Relaxed point defects in BiTaO4 (P-1)

Each is one defect in a periodic cell, named by the atoms that it adds and removes. Nearby atoms may have rearranged, and its site needn't be the most stable one. Unless it was free, the lattice is the bulk crystal's, which may come from another functional.

O in place of one Ta atom (Bi12O49Ta11, charge +1, atomic moments summing to 1.8 μB), loosely relaxed in r2SCAN:
72
Lattice="-5.6038 -1.6918 7.6245 -6.0509 7.6861 -0.0129 -5.1166 -5.9762 -7.5901" pbc="T T T"
O -9.053 -0.814 -7.13
O -5.455 -5.089 -6.581
Ta -6.838 -3.684 -6.179
O -8.533 -3.015 -5.491
Ta -9.568 -1.338 -5.19
O -10.621 0.309 -5.016
Bi -10.079 2.393 -4.675
O -7.824 -0.438 -4.584
O -6.334 -4.197 -4.159
O -4.947 -1.567 -3.59
O -9.985 -1.839 -3.399
Bi -12.256 -0.583 -2.927
O -8.202 -5.718 -2.769
Bi -6.684 -0.672 -2.803
O -8.727 2.15 -2.756
O -5.942 1.335 -2.704
O -11.544 1.487 -2.396
Ta -7.11 3.159 -2.398
Ta -6.761 -4.652 -2.343
O -7.752 4.903 -2.225
O -7.616 -2.813 -2.147
O -10.537 -3.866 -1.654
O -5.293 3.742 -1.649
O -8.398 -0.464 -1.501
Ta -9.495 -2.306 -1.444
O -13.86 -0.496 -1.349
O -2.547 -0.327 -1.185
O -10.887 3.659 -1.092
O -4.18 -2.839 -0.969
O -10.926 -1.007 -1.039
O -5.642 -0.72 -0.988
Bi -4.229 1.097 -0.982
Bi -9.664 1.289 -0.892
Bi -9.34 -6.596 -0.836
O -7.3 -5.013 -0.389
O -7.593 2.569 -0.439
O -9.655 5.024 0.239
O -9.066 -2.555 0.399
Bi -7.577 6.6 0.701
Bi -12.477 -1.019 0.834
Bi -6.918 -1.111 0.919
O -11.528 1.022 0.963
O -5.861 0.971 1.116
O -8.423 0.545 1.337
O -2.91 0.511 1.367
O -14.102 0.557 1.358
O -11.279 -3.891 1.493
Ta -12.937 2.342 1.461
Ta -7.281 2.32 1.465
O -6.103 3.794 1.689
O -11.833 3.865 1.681
O -9.052 2.994 2.033
O -8.607 -4.668 2.221
O -10.658 -1.271 2.19
Ta -9.688 -3.014 2.324
O -5.147 -1.365 2.403
Ta -10.127 4.601 2.459
O -8.572 5.673 2.678
Bi -10.055 0.675 2.916
Bi -4.499 0.671 2.898
O -8.109 -2.04 2.979
O -12.384 1.726 3.35
O -6.896 1.79 3.426
O -10.439 4.176 4.234
Bi -6.862 -2.4 4.814
O -8.699 0.218 4.786
O -5.969 -0.333 5.127
Ta -7.177 1.306 5.258
O -8.167 3.03 5.522
Ta -9.885 3.636 6.221
O -11.329 5.017 6.539
O -7.72 0.86 7.185

O in place of one Ta atom (Bi12O49Ta11, charge +3), loosely relaxed in r2SCAN:
72
Lattice="-5.6038 -1.6918 7.6245 -6.0509 7.6861 -0.0129 -5.1166 -5.9762 -7.5901" pbc="T T T"
O -9.048 -0.826 -7.141
O -5.429 -5.072 -6.576
Ta -6.816 -3.657 -6.184
O -8.52 -2.998 -5.496
Ta -9.559 -1.339 -5.157
O -10.634 0.316 -5.042
Bi -10.044 2.401 -4.702
O -7.812 -0.415 -4.583
O -6.301 -4.192 -4.174
O -4.937 -1.569 -3.564
O -9.944 -1.817 -3.371
Bi -12.266 -0.579 -2.959
O -8.244 -5.686 -2.821
Bi -6.696 -0.704 -2.798
O -8.747 2.142 -2.747
O -5.99 1.319 -2.616
Ta -6.784 -4.669 -2.39
O -11.563 1.491 -2.393
Ta -7.123 3.148 -2.42
O -7.782 4.93 -2.346
O -7.602 -2.809 -2.14
O -10.538 -3.907 -1.681
O -5.333 3.763 -1.686
Ta -9.497 -2.345 -1.406
O -13.939 -0.528 -1.443
O -8.36 -0.487 -1.422
O -2.506 -0.352 -1.139
O -10.907 -1.039 -0.998
O -5.592 -0.807 -0.984
Bi -4.192 1.093 -0.982
O -10.877 3.711 -1.046
O -4.17 -2.825 -0.936
Bi -9.665 1.251 -0.88
Bi -9.296 -6.582 -0.847
O -7.307 -5.05 -0.423
O -7.676 2.675 -0.429
O -9.636 5.03 0.223
O -9.04 -2.592 0.432
Bi -6.918 -1.051 0.85
Bi -7.495 6.63 0.795
Bi -12.396 -1.041 0.885
O -11.499 1.005 0.954
O -5.903 1.028 1.048
O -14.096 0.541 1.287
O -8.463 0.612 1.309
O -2.876 0.544 1.381
Ta -12.932 2.325 1.435
O -11.228 -3.878 1.535
Ta -7.305 2.376 1.451
O -11.802 3.839 1.604
O -6.107 3.819 1.721
O -9.07 3.051 2.125
O -8.595 -4.705 2.206
O -10.562 -1.269 2.228
O -5.084 -1.326 2.212
Ta -9.64 -3.035 2.373
Ta -10.186 4.635 2.484
Bi -4.505 0.701 2.846
O -8.604 5.664 2.787
Bi -10.042 0.725 2.916
O -7.95 -2.196 3.148
O -12.405 1.666 3.32
O -6.906 1.771 3.402
O -10.793 4.344 4.244
O -8.708 0.196 4.784
Bi -6.816 -2.441 4.912
O -5.998 -0.452 5.035
Ta -7.199 1.307 5.225
O -8.254 2.989 5.437
Ta -9.904 3.64 6.257
O -11.415 4.982 6.61
O -7.689 0.873 7.174

O in place of one Ta atom (Bi12O49Ta11, charge -1), loosely relaxed in r2SCAN:
72
Lattice="-5.6038 -1.6918 7.6245 -6.0509 7.6861 -0.0129 -5.1166 -5.9762 -7.5901" pbc="T T T"
O -9.096 -0.86 -7.237
O -5.444 -4.943 -6.523
Ta -6.855 -3.6 -6.111
O -8.64 -2.994 -5.519
Ta -9.592 -1.276 -5.282
O -10.743 0.385 -5.133
O -8.025 -0.213 -4.904
Bi -10.106 2.394 -4.685
O -6.356 -4.139 -4.201
O -9.887 -1.662 -3.45
Bi -6.362 -0.608 -3.175
O -4.284 -1.417 -3.052
Bi -12.293 -0.616 -2.962
O -8.247 -5.699 -2.757
O -8.719 1.913 -2.802
O -11.599 1.394 -2.527
Ta -6.736 -4.618 -2.354
O -5.955 1.412 -2.427
Ta -7.181 2.984 -2.342
O -7.725 -2.971 -2.175
O -8.209 4.703 -2.115
O -10.653 -3.758 -1.662
O -5.501 3.871 -1.664
O -4.977 -3.845 -1.633
Ta -9.451 -2.274 -1.507
O -13.95 -0.522 -1.459
Ta -3.88 -2.331 -1.415
O -8.196 -0.45 -1.274
O -10.841 -0.897 -1.108
O -2.609 -0.528 -1.116
O -5.343 -0.986 -0.868
Bi -9.753 1.121 -0.933
Bi -9.187 -6.53 -0.821
Bi -4.131 1.095 -0.802
O -7.188 -5.137 -0.401
O -7.715 2.567 -0.391
O -8.965 -2.456 0.245
O -9.528 5.181 0.488
Bi -7.161 -1.073 0.629
Bi -7.574 6.592 0.926
Bi -12.262 -1.52 1.038
O -11.353 0.973 1.046
O -5.894 1.025 1.04
O -8.495 0.52 1.447
O -2.974 0.541 1.356
O -14.154 0.726 1.364
Ta -12.724 2.165 1.424
O -11.684 -3.62 1.532
Ta -7.321 2.347 1.492
O -11.703 3.761 1.604
O -6.221 3.871 1.673
O -8.62 -4.57 2.168
O -8.998 3.065 2.181
Ta -10.137 4.712 2.372
O -8.902 -3.275 2.494
O -5.284 -1.387 2.507
O -7.842 -2.532 2.632
O -10.943 -1.209 2.705
Bi -4.591 0.63 2.925
O -8.602 5.83 2.874
Bi -10.039 0.693 3.078
O -12.482 1.748 3.422
O -6.858 1.738 3.428
O -10.56 4.241 4.208
O -8.626 0.042 4.775
Bi -6.691 -2.317 4.881
O -5.936 -0.301 5.192
Ta -7.181 1.286 5.285
O -8.315 2.905 5.442
Ta -9.957 3.682 6.136
O -11.42 5.027 6.583
O -7.756 0.794 7.175

O in place of one Ta atom (Bi12O49Ta11, charge -3), loosely relaxed in r2SCAN:
72
Lattice="-5.6038 -1.6918 7.6245 -6.0509 7.6861 -0.0129 -5.1166 -5.9762 -7.5901" pbc="T T T"
O -9.11 -0.87 -7.215
O -5.421 -4.991 -6.561
Ta -6.857 -3.592 -6.085
O -6.157 -1.942 -5.889
O -8.679 -3.052 -5.532
Ta -9.649 -1.321 -5.26
O -10.803 0.299 -5.165
O -8.114 -0.237 -4.827
Bi -9.957 2.429 -4.809
O -6.347 -4.244 -4.22
O -9.941 -1.766 -3.45
O -4.134 -1.169 -3.247
Bi -6.473 -0.605 -3.221
Bi -12.271 -0.653 -2.961
O -8.248 -5.762 -2.803
O -8.692 1.944 -2.822
O -11.585 1.358 -2.493
Ta -6.709 -4.688 -2.379
O -6.006 1.366 -2.352
Ta -7.162 2.984 -2.367
O -7.767 -3.054 -2.201
O -8.202 4.701 -2.176
O -4.981 -3.728 -1.795
O -5.485 3.889 -1.652
O -10.62 -3.798 -1.644
Ta -9.425 -2.318 -1.462
O -13.92 -0.508 -1.473
Ta -3.82 -2.298 -1.406
O -8.225 -0.535 -1.351
O -2.559 -0.514 -1.203
O -5.217 -0.962 -1.068
O -10.841 -0.933 -1.103
Bi -9.234 -6.557 -0.865
Bi -9.751 1.062 -0.909
Bi -4.167 1.078 -0.824
O -7.124 -5.16 -0.445
O -7.697 2.581 -0.417
O -8.943 -2.539 0.311
O -9.547 5.104 0.405
Bi -7.249 -1.197 0.775
Bi -7.474 6.624 0.908
Bi -12.464 -1.322 0.996
O -11.387 0.93 1.03
O -5.908 0.98 1.057
O -8.546 0.508 1.235
O -13.993 0.355 1.25
O -2.955 0.482 1.385
Ta -12.869 2.244 1.449
Ta -7.332 2.286 1.446
O -6.24 3.807 1.642
O -11.803 3.831 1.652
O -8.519 -5.049 2.075
O -9.056 3 2.071
Ta -10.109 4.659 2.372
O -5.211 -1.403 2.525
O -11.184 -1.154 2.721
O -8.554 5.74 2.787
Bi -10.092 0.633 2.945
Bi -4.565 0.639 2.917
O -8.279 -1.522 3.049
O -8.895 -2.87 3.184
O -12.331 1.691 3.417
O -6.976 1.692 3.413
O -10.436 4.17 4.178
Bi -6.714 -2.324 4.704
O -8.78 0.257 4.964
O -5.994 -0.312 5.156
Ta -7.215 1.299 5.309
O -8.219 3.001 5.522
Ta -9.94 3.689 6.154
O -11.343 5.071 6.53
O -7.669 0.822 7.219

O in place of one Ta atom (Bi12O49Ta11, charge -5), loosely relaxed in r2SCAN:
72
Lattice="-5.6038 -1.6918 7.6245 -6.0509 7.6861 -0.0129 -5.1166 -5.9762 -7.5901" pbc="T T T"
O -9.137 -0.806 -7.209
O -5.384 -4.96 -6.526
Ta -6.778 -3.661 -6.111
O -8.527 -2.961 -5.477
Ta -9.522 -1.239 -5.27
O -10.718 0.34 -5.07
O -7.971 -0.237 -4.857
Bi -10.108 2.355 -4.649
O -6.346 -4.221 -4.157
O -4.322 -1.488 -3.501
O -9.971 -1.698 -3.431
Bi -12.262 -0.656 -2.986
Bi -6.339 -0.799 -2.802
O -8.687 2 -2.76
O -8.175 -5.86 -2.744
O -5.837 1.391 -2.711
O -11.533 1.318 -2.529
Ta -6.619 -4.635 -2.279
O -8.042 -3.204 -2.294
Ta -7.139 3.083 -2.325
O -7.739 4.809 -2.099
O -10.798 3.55 -1.759
O -10.712 -3.713 -1.58
O -5.302 3.714 -1.638
O -5.731 -3.072 -1.451
Ta -9.466 -2.258 -1.496
O -8.285 -0.558 -1.374
O -13.857 -0.536 -1.331
O -2.511 -0.224 -1.118
O -10.901 -0.894 -1.03
Bi -9.268 -6.579 -0.913
O -5.443 -0.536 -0.905
Bi -9.708 1.102 -0.902
Bi -4.21 1.212 -0.89
O -7.174 -5.181 -0.379
O -7.544 2.484 -0.414
O -9.032 -2.572 0.337
O -9.516 5.205 0.545
Bi -7.763 6.499 0.701
Bi -12.595 -1.1 0.872
Bi -6.881 -1.035 0.861
O -11.468 0.972 1.038
O -5.855 0.993 1.232
O -8.453 0.549 1.332
O -14.064 0.528 1.394
O -2.897 0.538 1.449
Ta -12.872 2.303 1.502
Ta -7.291 2.329 1.515
O -11.295 -3.821 1.677
O -11.786 3.84 1.686
O -6.172 3.834 1.664
O -8.542 -4.668 2.126
O -9.016 3.011 2.121
Ta -9.53 -2.95 2.325
O -10.721 -1.3 2.276
Ta -10.049 4.741 2.265
O -5.167 -1.31 2.531
O -8.008 -1.879 2.726
O -8.547 5.786 2.897
Bi -10.114 0.642 2.998
Bi -4.421 0.684 3.064
O -12.39 1.723 3.384
O -6.9 1.813 3.471
O -10.422 4.18 4.217
Bi -6.881 -2.43 4.828
O -8.679 0.164 4.825
O -5.932 -0.259 5.162
Ta -7.161 1.3 5.302
O -8.245 2.967 5.53
Ta -9.967 3.672 6.062
O -11.356 5.063 6.52
O -7.66 0.901 7.244

O in place of one Ta atom (Bi12O49Ta11, charge -7), loosely relaxed in r2SCAN:
72
Lattice="-5.6038 -1.6918 7.6245 -6.0509 7.6861 -0.0129 -5.1166 -5.9762 -7.5901" pbc="T T T"
O -9.207 -0.899 -7.233
O -5.392 -4.959 -6.483
Ta -6.854 -3.739 -6.114
O -8.566 -2.963 -5.474
Ta -9.585 -1.258 -5.284
O -10.727 0.331 -5.104
O -8.034 -0.201 -4.906
Bi -10.103 2.359 -4.681
O -6.376 -4.173 -4.134
O -4.619 -1.625 -3.533
O -9.815 -1.716 -3.397
Bi -12.421 -0.762 -2.936
O -8.234 -5.748 -2.756
Bi -6.596 -0.767 -2.84
O -8.159 4.856 -2.766
O -5.831 1.248 -2.687
O -8.653 2.062 -2.728
O -11.659 1.218 -2.543
Ta -6.651 -4.619 -2.252
Ta -7.201 3.406 -2.257
O -7.723 -3.009 -1.997
O -10.681 -3.71 -1.653
O -11.023 3.408 -1.535
Ta -9.515 -2.18 -1.444
O -13.982 -0.557 -1.382
O -8.362 -0.494 -1.264
O -2.543 -0.387 -1.169
O -10.993 -1.001 -1.029
Bi -9.886 1.447 -1.024
Bi -9.34 -6.466 -0.915
O -5.548 -0.778 -0.931
Bi -4.259 0.976 -0.907
O -6.525 4.793 -0.865
O -7.263 -5.15 -0.353
O -7.768 2.613 -0.376
O -9.116 -2.569 0.382
Bi -7.626 6.356 0.548
O -9.478 5.158 0.58
Bi -7.093 -1.002 0.805
Bi -12.612 -1.091 0.851
O -11.588 0.955 0.985
O -5.923 1.042 1.127
O -14.16 0.52 1.343
O -2.959 0.535 1.421
O -8.474 0.592 1.43
Ta -12.928 2.287 1.516
Ta -7.422 2.316 1.525
O -11.396 -3.844 1.589
O -11.85 3.829 1.72
O -6.235 3.806 1.783
O -8.648 -4.714 2.105
O -9.098 3.035 2.239
O -10.816 -1.33 2.278
Ta -10.107 4.773 2.291
Ta -9.695 -3.018 2.354
O -5.266 -1.292 2.48
O -8.148 -1.964 2.794
Bi -4.518 0.69 3.001
O -8.657 5.785 3.01
Bi -10.283 0.623 3.24
O -12.419 1.578 3.345
O -6.948 1.828 3.48
O -10.629 4.295 4.257
Bi -6.873 -2.284 4.679
O -8.64 0.067 4.822
O -5.941 -0.178 5.108
Ta -7.253 1.366 5.321
O -10.758 1.868 5.369
O -8.392 2.929 5.571
Ta -10.274 3.659 6.12
O -11.365 5.309 6.584
O -7.686 0.822 7.228

O in place of one Ta atom (Bi12O49Ta11, charge +2, atomic moments summing to 0.9 μB), loosely relaxed in r2SCAN:
72
Lattice="-5.6038 -1.6918 7.6245 -6.0509 7.6861 -0.0129 -5.1166 -5.9762 -7.5901" pbc="T T T"
O -9.059 -0.822 -7.15
O -5.442 -5.083 -6.564
Ta -6.812 -3.666 -6.188
O -8.51 -2.994 -5.496
Ta -9.56 -1.341 -5.162
O -10.632 0.305 -5.03
Bi -10.057 2.392 -4.707
O -7.818 -0.406 -4.586
O -6.305 -4.186 -4.158
O -4.945 -1.55 -3.561
O -9.945 -1.829 -3.379
Bi -12.255 -0.59 -2.962
O -8.209 -5.681 -2.796
Bi -6.706 -0.68 -2.786
O -8.734 2.143 -2.744
O -5.984 1.345 -2.649
Ta -6.743 -4.643 -2.363
O -11.557 1.463 -2.394
Ta -7.121 3.15 -2.419
O -7.761 4.937 -2.339
O -7.6 -2.813 -2.125
O -10.525 -3.915 -1.68
O -5.32 3.762 -1.691
Ta -9.5 -2.338 -1.4
O -13.921 -0.523 -1.432
O -8.394 -0.483 -1.45
O -2.511 -0.342 -1.158
O -10.902 3.619 -1.099
O -4.194 -2.868 -0.955
O -10.941 -1.073 -1.009
O -5.623 -0.72 -0.979
Bi -4.214 1.099 -0.982
Bi -9.68 1.301 -0.895
Bi -9.252 -6.56 -0.843
O -7.339 -5.07 -0.409
O -7.648 2.65 -0.427
O -9.631 4.955 0.233
O -9.048 -2.585 0.434
Bi -7.541 6.614 0.765
Bi -12.407 -1.037 0.879
Bi -6.895 -1.046 0.856
O -11.514 1.006 0.965
O -5.877 1.031 1.078
O -14.114 0.54 1.282
O -2.89 0.545 1.369
O -8.431 0.601 1.355
Ta -12.936 2.331 1.449
O -11.229 -3.884 1.544
Ta -7.303 2.364 1.461
O -11.831 3.85 1.616
O -6.103 3.815 1.716
O -9.06 3.04 2.136
O -8.606 -4.701 2.208
O -10.563 -1.265 2.217
O -5.099 -1.318 2.248
Ta -9.644 -3.028 2.381
Ta -10.177 4.642 2.438
O -8.606 5.674 2.767
Bi -10.04 0.723 2.922
Bi -4.493 0.702 2.871
O -7.96 -2.193 3.149
O -12.422 1.675 3.32
O -6.885 1.791 3.417
O -10.764 4.336 4.218
O -8.702 0.203 4.78
Bi -6.798 -2.438 4.903
O -5.998 -0.442 5.024
Ta -7.19 1.306 5.228
O -8.247 2.989 5.445
Ta -9.905 3.646 6.243
O -11.41 4.982 6.589
O -7.678 0.88 7.176

O in place of one Ta atom (Bi12O49Ta11, charge -2, atomic moments summing to 0.9 μB), loosely relaxed in r2SCAN:
72
Lattice="-5.6038 -1.6918 7.6245 -6.0509 7.6861 -0.0129 -5.1166 -5.9762 -7.5901" pbc="T T T"
O -9.075 -0.855 -7.239
O -5.44 -4.934 -6.526
Ta -6.851 -3.588 -6.111
O -8.644 -2.997 -5.522
Ta -9.603 -1.273 -5.297
O -10.746 0.38 -5.154
O -8.037 -0.214 -4.887
Bi -10.088 2.396 -4.719
O -6.352 -4.132 -4.198
O -9.902 -1.665 -3.467
Bi -6.374 -0.59 -3.153
O -4.375 -1.559 -3.09
Bi -12.281 -0.613 -2.969
O -8.712 1.929 -2.79
O -8.235 -5.692 -2.745
O -11.585 1.398 -2.545
Ta -6.714 -4.61 -2.352
O -5.943 1.433 -2.403
Ta -7.186 3.008 -2.329
O -7.717 -2.966 -2.17
O -8.204 4.7 -2.068
O -10.643 -3.748 -1.676
O -4.988 -3.851 -1.577
O -5.505 3.896 -1.649
Ta -9.451 -2.261 -1.516
O -13.93 -0.513 -1.462
Ta -3.9 -2.301 -1.45
O -8.223 -0.447 -1.286
O -10.858 -0.892 -1.121
O -2.627 -0.527 -1.149
Bi -9.746 1.132 -0.937
Bi -9.183 -6.53 -0.816
O -5.306 -0.92 -0.847
Bi -4.187 1.077 -0.762
O -7.16 -5.157 -0.406
O -7.712 2.548 -0.379
O -8.985 -2.444 0.238
O -9.54 5.207 0.507
Bi -7.183 -1.105 0.651
Bi -7.595 6.591 0.9
Bi -12.291 -1.471 1.055
O -11.347 0.97 1.068
O -5.862 1.054 1.056
O -2.975 0.545 1.353
O -14.102 0.646 1.354
Ta -12.731 2.178 1.428
O -11.712 -3.601 1.544
O -8.489 0.529 1.464
Ta -7.316 2.338 1.507
O -11.696 3.757 1.612
O -6.227 3.88 1.656
O -8.625 -4.697 2.052
O -8.987 3.08 2.191
O -8.953 -3.386 2.414
Ta -10.122 4.731 2.361
O -7.893 -2.629 2.617
O -5.286 -1.384 2.551
O -10.959 -1.189 2.732
Bi -4.587 0.64 2.949
O -8.595 5.854 2.868
Bi -10.04 0.711 3.091
O -6.837 1.745 3.431
O -12.479 1.76 3.436
O -10.528 4.242 4.21
O -8.61 0.047 4.759
Bi -6.676 -2.308 4.851
O -5.917 -0.287 5.201
Ta -7.183 1.276 5.299
O -8.306 2.906 5.445
Ta -9.948 3.698 6.13
O -11.393 5.051 6.583
O -7.725 0.806 7.177

O in place of one Ta atom (Bi12O49Ta11, charge -4, atomic moments summing to 0.9 μB), loosely relaxed in r2SCAN:
72
Lattice="-5.6038 -1.6918 7.6245 -6.0509 7.6861 -0.0129 -5.1166 -5.9762 -7.5901" pbc="T T T"
O -9.121 -0.813 -7.216
O -5.356 -4.945 -6.533
Ta -6.769 -3.653 -6.126
O -8.498 -2.95 -5.465
Ta -9.521 -1.245 -5.281
O -10.749 0.317 -5.068
O -8.009 -0.166 -4.881
Bi -10.091 2.318 -4.691
O -6.268 -4.164 -4.134
O -4.436 -1.584 -3.513
O -9.926 -1.701 -3.434
Bi -12.247 -0.642 -3.013
Bi -6.448 -0.7 -2.885
O -8.182 -5.754 -2.742
O -5.842 1.411 -2.706
O -8.696 2.013 -2.734
O -11.566 1.349 -2.52
Ta -6.681 -4.659 -2.314
O -7.89 -3.077 -2.252
Ta -7.155 3.108 -2.311
O -7.769 4.829 -2.101
O -10.714 3.58 -1.672
O -10.654 -3.742 -1.636
O -5.318 3.733 -1.646
Ta -9.461 -2.27 -1.492
O -13.855 -0.514 -1.377
O -8.28 -0.529 -1.36
O -5.55 -3.212 -1.173
O -2.517 -0.262 -1.142
O -10.865 -0.9 -1.035
O -5.476 -0.608 -0.968
Bi -9.296 -6.604 -0.862
Bi -9.671 1.076 -0.858
Bi -4.218 1.148 -0.898
O -7.143 -5.132 -0.384
O -7.552 2.496 -0.407
O -9.033 -2.571 0.338
O -9.525 5.214 0.564
Bi -7.767 6.496 0.677
Bi -12.591 -1.102 0.845
Bi -6.924 -1.055 0.846
O -11.483 0.961 1.045
O -5.864 0.97 1.188
O -14.087 0.534 1.324
O -8.466 0.548 1.312
O -2.88 0.539 1.452
Ta -12.878 2.31 1.504
Ta -7.296 2.328 1.521
O -11.309 -3.798 1.617
O -11.787 3.838 1.698
O -6.158 3.815 1.67
O -8.55 -4.674 2.13
O -9.006 3.024 2.127
Ta -9.561 -2.969 2.346
O -10.752 -1.306 2.317
Ta -10.056 4.742 2.284
O -5.198 -1.32 2.53
O -8.057 -1.888 2.763
O -8.572 5.81 2.922
Bi -10.136 0.645 3.009
Bi -4.478 0.682 3.008
O -12.412 1.707 3.381
O -6.889 1.771 3.451
O -10.435 4.166 4.224
Bi -6.84 -2.431 4.804
O -8.69 0.166 4.824
O -5.93 -0.269 5.168
Ta -7.168 1.277 5.3
O -8.217 2.968 5.526
Ta -9.945 3.665 6.056
O -11.338 5.062 6.535
O -7.65 0.888 7.232

O in place of one Ta atom (Bi12O49Ta11, charge -6, atomic moments summing to 0.9 μB), loosely relaxed in r2SCAN:
72
Lattice="-5.6038 -1.6918 7.6245 -6.0509 7.6861 -0.0129 -5.1166 -5.9762 -7.5901" pbc="T T T"
O -9.202 -0.891 -7.229
O -5.395 -4.96 -6.493
Ta -6.852 -3.731 -6.118
O -8.57 -2.973 -5.476
Ta -9.592 -1.27 -5.28
O -10.726 0.325 -5.104
O -8.02 -0.222 -4.881
Bi -10.111 2.357 -4.691
O -6.378 -4.178 -4.137
O -4.634 -1.598 -3.531
O -9.83 -1.727 -3.396
Bi -12.418 -0.755 -2.947
O -8.237 -5.75 -2.75
Bi -6.622 -0.756 -2.838
O -5.866 1.265 -2.688
O -8.666 2.109 -2.725
O -8.122 4.886 -2.748
O -11.663 1.222 -2.534
Ta -6.656 -4.614 -2.252
Ta -7.176 3.392 -2.252
O -7.718 -2.99 -2.01
O -10.665 -3.742 -1.658
O -11.034 3.407 -1.518
Ta -9.521 -2.192 -1.444
O -13.987 -0.568 -1.385
O -8.367 -0.492 -1.292
O -2.538 -0.371 -1.172
O -11 -1.017 -1.026
Bi -9.9 1.456 -1.022
Bi -9.325 -6.484 -0.919
O -5.56 -0.771 -0.936
Bi -4.262 0.985 -0.915
O -6.511 4.778 -0.862
O -7.292 -5.141 -0.354
O -7.743 2.604 -0.381
O -9.116 -2.562 0.388
O -9.497 5.175 0.574
Bi -7.648 6.38 0.582
Bi -7.07 -1 0.815
Bi -12.606 -1.091 0.859
O -11.59 0.96 0.977
O -5.911 1.04 1.124
O -14.16 0.515 1.343
O -2.954 0.528 1.408
O -8.464 0.586 1.442
Ta -12.934 2.287 1.517
Ta -7.415 2.311 1.526
O -11.383 -3.845 1.591
O -11.853 3.828 1.708
O -6.228 3.803 1.783
O -8.652 -4.717 2.122
O -9.094 3.039 2.231
O -10.79 -1.321 2.268
Ta -10.117 4.766 2.278
Ta -9.694 -3.02 2.35
O -5.281 -1.295 2.48
O -8.108 -1.988 2.813
Bi -4.509 0.69 2.992
O -8.67 5.787 3.004
Bi -10.276 0.629 3.224
O -12.417 1.595 3.347
O -6.939 1.821 3.479
O -10.659 4.298 4.261
Bi -6.859 -2.283 4.7
O -8.641 0.069 4.812
O -5.951 -0.212 5.115
Ta -7.26 1.368 5.319
O -10.739 1.853 5.378
O -8.387 2.932 5.558
Ta -10.259 3.649 6.121
O -11.386 5.291 6.574
O -7.695 0.832 7.226

O in place of one Bi atom (Bi11O49Ta12, charge +1), loosely relaxed in r2SCAN:
72
Lattice="-5.6038 -1.6918 7.6245 -6.0509 7.6861 -0.0129 -5.1166 -5.9762 -7.5901" pbc="T T T"
O -9.112 -0.843 -7.214
O -5.427 -5.03 -6.398
Ta -6.845 -3.625 -6.102
O -8.6 -2.994 -5.523
Ta -9.598 -1.305 -5.274
O -10.756 0.332 -5.147
O -8.003 -0.24 -4.839
Bi -10.091 2.347 -4.713
O -6.466 -4.051 -4.151
O -9.893 -1.71 -3.395
O -4.321 -1.721 -3.444
Bi -6.47 -0.616 -3.157
Bi -12.213 -0.515 -2.92
O -8.336 -5.664 -2.74
O -11.687 1.519 -2.675
O -8.662 1.64 -2.633
O -5.948 1.401 -2.495
Ta -6.737 -4.585 -2.318
Ta -7.067 3.078 -2.251
O -7.772 -2.883 -1.99
O -8.256 4.625 -2.038
O -5.438 3.927 -1.776
O -9.175 0.791 -1.675
O -10.535 -3.912 -1.61
O -5.09 -3.718 -1.643
Ta -9.587 -2.314 -1.489
Ta -3.906 -2.296 -1.46
O -8.321 -0.341 -1.521
O -13.874 -0.462 -1.371
O -2.672 -0.522 -1.331
O -11.078 -1.128 -1.083
O -5.29 -0.876 -1.117
Bi -9.307 -6.494 -0.876
Bi -4.142 1.107 -0.877
O -7.216 -5.156 -0.381
O -7.524 2.587 -0.385
O -9.182 -2.387 0.427
O -9.64 5.193 0.415
Bi -12.544 -1.076 0.87
Bi -7.52 6.576 0.891
Bi -6.987 -1.092 0.959
O -5.842 0.953 1.061
O -11.547 0.9 1.182
O -14.159 0.498 1.3
O -2.916 0.535 1.335
Ta -12.904 2.254 1.474
Ta -7.302 2.299 1.457
O -8.357 0.511 1.576
O -11.344 -3.786 1.662
O -6.174 3.82 1.721
O -11.776 3.741 1.766
O -8.66 -4.724 2.031
O -8.993 3.035 2.12
Ta -9.556 -3.036 2.278
Ta -10.062 4.658 2.342
O -5.257 -1.37 2.464
O -10.805 -1.376 2.605
O -8.005 -1.994 2.754
O -8.561 5.817 2.769
Bi -10.053 0.676 2.939
Bi -4.516 0.66 2.944
O -12.763 1.658 3.485
O -6.743 1.775 3.455
O -10.372 4.303 4.199
Bi -6.681 -2.347 4.706
O -8.697 0.209 4.807
O -5.99 -0.342 5.11
Ta -7.186 1.314 5.258
O -8.219 2.971 5.509
Ta -9.887 3.78 6.14
O -11.354 5.066 6.556
O -7.622 0.819 7.215
